Relaxed structures: P-6m2 MoC(11-20) on P42/mnm MoO2(101)

2 cells of MoC(11-20) on 1 of MoO2(101), with [1-100] along [010]; the film is strained by −0.6% and −2.5% in the plane and +1.0% along its normal. The learned potential PET-MAD placed the film on the substrate, for up to three pairs of terminations. DFT then relaxed up to 6 Å on each side of the interface, with the rest of the substrate held and the rest of the film rigid, and the same atoms of each slab alone.

The interface (16 C, 26 Mo and 20 O atoms), relaxed in r2SCAN+rVV10:
62
Lattice="4.912 0 0 0 5.6079 0 0 0 35.84" pbc="T T F"
O 1.121 1.42 6.721
O 1.338 4.228 6.722
Mo 2.301 2.648 7.459
Mo 0.161 5.453 7.459
O 3.556 1.129 7.92
O 3.813 3.932 7.918
O 1.081 0.258 9.072
O 1.376 3.062 9.07
Mo 2.52 1.494 9.632
Mo 4.85 4.297 9.629
O 3.924 2.633 10.39
O 3.447 5.438 10.391
O 1.475 1.468 11.419
O 0.985 4.268 11.42
Mo 0 2.611 12.165
Mo 2.456 5.415 12.165
O 3.816 1.052 12.735
O 3.532 3.853 12.754
O 1.347 0.214 13.769
O 1.066 3.007 13.813
Mo 4.868 1.416 14.367
Mo 2.505 4.331 14.368
O 3.827 5.459 15.067
O 3.419 2.611 15.202
O 1.371 4.261 16.148
O 0.988 1.368 16.193
Mo 2.219 2.669 16.724
Mo 0.395 5.408 17.558
O 3.619 1.115 17.666
O 3.67 3.963 17.668
C 1.263 1.05 19.01
C 1.279 3.971 18.951
Mo 2.886 5.331 19.018
Mo 2.963 2.518 19.098
C 3.733 1.111 20.516
Mo 0.472 2.515 20.451
C 3.729 3.918 20.506
Mo 0.474 5.316 20.459
C 1.259 1.116 21.945
C 1.26 3.911 21.941
Mo 2.913 2.517 21.96
Mo 2.906 5.321 21.958
C 3.719 1.11 23.413
Mo 0.451 2.515 23.404
C 3.719 3.921 23.412
Mo 0.454 5.319 23.404
C 1.261 1.111 24.868
Mo 2.908 2.517 24.875
C 1.261 3.915 24.868
Mo 2.908 5.321 24.875
C 3.714 1.11 26.327
Mo 0.448 2.515 26.33
C 3.714 3.913 26.327
Mo 0.448 5.319 26.33
C 1.284 1.108 27.801
Mo 2.924 2.515 27.8
C 1.284 3.912 27.801
Mo 2.924 5.319 27.8
C 3.864 1.106 29.068
C 3.864 3.91 29.068
Mo 0.396 2.515 29.172
Mo 0.396 5.319 29.172

The strained slab of P-6m2 MoC(11-20) alone (16 C and 16 Mo atoms), relaxed in r2SCAN+rVV10:
32
Lattice="4.912 0 0 0 5.6079 0 0 0 24" pbc="T T F"
C 1.278 1.163 7.039
Mo 2.732 2.565 6.964
C 1.278 3.966 7.039
Mo 2.732 5.369 6.964
C 3.611 1.163 8.355
Mo 0.338 2.565 8.353
C 3.611 3.967 8.355
Mo 0.338 5.369 8.353
C 1.139 1.163 9.82
Mo 2.787 2.565 9.818
C 1.139 3.967 9.82
Mo 2.787 5.369 9.818
C 3.593 1.163 11.278
Mo 0.324 2.565 11.274
C 3.593 3.967 11.278
Mo 0.324 5.369 11.274
C 1.135 1.161 12.736
Mo 2.781 2.566 12.742
C 1.135 3.964 12.736
Mo 2.781 5.37 12.742
C 3.588 1.159 14.194
Mo 0.322 2.565 14.197
C 3.588 3.963 14.194
Mo 0.322 5.369 14.197
C 1.158 1.157 15.668
Mo 2.798 2.564 15.668
C 1.158 3.961 15.668
Mo 2.798 5.369 15.668
C 3.737 1.156 16.936
C 3.737 3.96 16.936
Mo 0.269 2.565 17.039
Mo 0.269 5.369 17.039
